Relaxed surfaces of Zr2PdGe (P21/m)

Miller indices refer to the conventional cell with roughly a = 5.4 Å, b = 4.0 Å, c = 7.2 Å, beta = 110.0°. A slab's termination, or an adsorbate's site, needn't be the most stable one. Unless it was free, the lattice is the bulk crystal's, which may come from another functional.

A (100) slab (4 Ge, 4 Pd and 8 Zr atoms), relaxed in RPBE:
16
Lattice="4.0479 0 0 0 7.5066 0 0 0 23.797" pbc="T T F"
Pd 1.012 4.496 7.525
Ge 1.012 0.827 7.617
Zr 3.036 2.595 8.299
Zr 3.036 6.546 8.308
Zr 1.012 4.711 10.249
Zr 1.012 0.939 10.449
Pd 3.036 2.964 11.035
Ge 3.036 6.548 11.08
Ge 1.012 2.95 12.717
Pd 1.012 6.535 12.762
Zr 3.036 1.053 13.348
Zr 3.036 4.787 13.548
Zr 1.012 2.952 15.489
Zr 1.012 6.903 15.498
Ge 3.036 1.165 16.18
Pd 3.036 5.002 16.272

A (100) slab with C added as an adsorbate (1 C, 8 Ge, 8 Pd and 16 Zr atoms), relaxed in RPBE with the first 16 atoms held:
33
Lattice="-8.0959 0 0 -4.0479 -7.5066 0 0 0 23.797" pbc="T T F"
Pd -7.084 -3.011 6.275
Pd -3.036 -3.011 6.275
Ge -11.132 -6.679 6.367
Ge -7.084 -6.679 6.367
Zr -9.108 -4.911 7.049
Zr -5.06 -4.911 7.049
Zr -5.06 -0.961 7.058
Zr -1.012 -0.961 7.058
Zr -7.084 -2.795 8.999
Zr -3.036 -2.795 8.999
Zr -11.132 -6.567 9.199
Zr -7.084 -6.567 9.199
Pd -9.108 -4.543 9.785
Pd -5.06 -4.543 9.785
Ge -5.06 -0.959 9.83
Ge -1.012 -0.959 9.83
Ge -7.044 -4.568 11.438
Ge -3.076 -4.568 11.438
Pd -7.088 -0.964 11.508
Pd -3.032 -0.964 11.508
Zr -5.06 -6.523 12.113
Zr -9.108 -6.372 12.156
Zr -9.108 -2.785 12.321
Zr -5.06 -2.721 12.26
C -9.108 -4.236 14.185
Zr -6.843 -0.548 14.211
Zr -3.278 -0.548 14.212
Zr -6.9 -4.626 14.252
Zr -3.22 -4.626 14.252
Pd -9.108 -2.075 14.921
Ge -5.06 -6.713 14.975
Ge -9.108 -6.122 15.064
Pd -5.06 -2.555 15.062

A (100) slab with C added as an adsorbate (1 C, 8 Ge, 8 Pd and 16 Zr atoms), relaxed in RPBE with the first 16 atoms held:
33
Lattice="-8.0959 0 0 -4.0479 -7.5066 0 0 0 23.797" pbc="T T F"
Pd -7.084 -3.011 6.275
Pd -3.036 -3.011 6.275
Ge -11.132 -6.679 6.367
Ge -7.084 -6.679 6.367
Zr -9.108 -4.911 7.049
Zr -5.06 -4.911 7.049
Zr -5.06 -0.961 7.058
Zr -1.012 -0.961 7.058
Zr -7.084 -2.795 8.999
Zr -3.036 -2.795 8.999
Zr -11.132 -6.567 9.199
Zr -7.084 -6.567 9.199
Pd -9.108 -4.543 9.785
Pd -5.06 -4.543 9.785
Ge -5.06 -0.959 9.83
Ge -1.012 -0.959 9.83
Ge -7.085 -4.571 11.471
Ge -3.035 -4.573 11.47
Pd -7.104 -1.003 11.458
Pd -3.015 -0.998 11.457
Zr -5.059 -6.49 12.083
Zr -9.109 -6.593 12.2
Zr -9.11 -2.738 12.289
Zr -5.058 -2.607 12.44
Zr -7.342 -4.731 14.234
Zr -2.779 -4.731 14.234
C -5.06 -1.025 14.197
Zr -7.253 -0.646 14.293
Zr -2.867 -0.645 14.293
Ge -5.06 -6.064 14.949
Pd -5.061 -3.229 15.014
Ge -9.108 -6.663 15.118
Pd -9.109 -2.647 15.1

A (100) slab (8 Ge, 8 Pd and 16 Zr atoms), relaxed in RPBE with the first 16 atoms held:
32
Lattice="-8.0959 0 0 -4.0479 -7.5066 0 0 0 23.797" pbc="T T F"
Pd -7.084 -3.011 6.275
Pd -3.036 -3.011 6.275
Ge -11.132 -6.679 6.367
Ge -7.084 -6.679 6.367
Zr -9.108 -4.911 7.049
Zr -5.06 -4.911 7.049
Zr -5.06 -0.961 7.058
Zr -1.012 -0.961 7.058
Zr -7.084 -2.795 8.999
Zr -3.036 -2.795 8.999
Zr -11.132 -6.567 9.199
Zr -7.084 -6.567 9.199
Pd -9.108 -4.543 9.785
Pd -5.06 -4.543 9.785
Ge -5.06 -0.959 9.83
Ge -1.012 -0.959 9.83
Ge -7.083 -4.548 11.467
Ge -3.037 -4.548 11.467
Pd -7.085 -0.964 11.514
Pd -3.035 -0.964 11.514
Zr -9.108 -6.442 12.104
Zr -5.06 -6.444 12.1
Zr -9.108 -2.715 12.293
Zr -5.06 -2.712 12.297
Zr -7.079 -4.547 14.236
Zr -3.041 -4.547 14.236
Zr -7.087 -0.59 14.247
Zr -3.034 -0.59 14.247
Ge -9.108 -6.33 14.934
Ge -5.06 -6.334 14.933
Pd -9.108 -2.499 15.015
Pd -5.06 -2.488 15.015

A (100) slab with CH3 added as an adsorbate (1 C, 8 Ge, 3 H, 8 Pd and 16 Zr atoms), relaxed in RPBE with the first 16 atoms held:
36
Lattice="-8.0959 0 0 -4.0479 -7.5066 0 0 0 23.797" pbc="T T F"
Pd -7.084 -3.011 6.275
Pd -3.036 -3.011 6.275
Ge -11.132 -6.679 6.367
Ge -7.084 -6.679 6.367
Zr -9.108 -4.911 7.049
Zr -5.06 -4.911 7.049
Zr -5.06 -0.961 7.058
Zr -1.012 -0.961 7.058
Zr -7.084 -2.795 8.999
Zr -3.036 -2.795 8.999
Zr -11.132 -6.567 9.199
Zr -7.084 -6.567 9.199
Pd -9.108 -4.543 9.785
Pd -5.06 -4.543 9.785
Ge -5.06 -0.959 9.83
Ge -1.012 -0.959 9.83
Ge -7.081 -4.587 11.467
Ge -3.038 -4.529 11.533
Pd -3.04 -1.043 11.52
Pd -7.08 -0.911 11.489
Zr -9.076 -6.47 12.089
Zr -5.087 -6.454 12.098
Zr -9.041 -2.728 12.284
Zr -5.124 -2.71 12.303
Zr -7.115 -4.561 14.243
Zr -7.23 -0.67 14.236
Zr -2.92 -0.668 14.257
Zr -3.011 -4.577 14.402
Ge -9.109 -6.489 14.882
Ge -5.091 -6.318 14.947
Pd -5.18 -2.317 14.968
Pd -9.239 -2.606 15.104
C -2.54 -3.525 16.639
H -3.094 -4.503 16.679
H -3.223 -2.787 17.086
H -9.803 -3.678 17.348
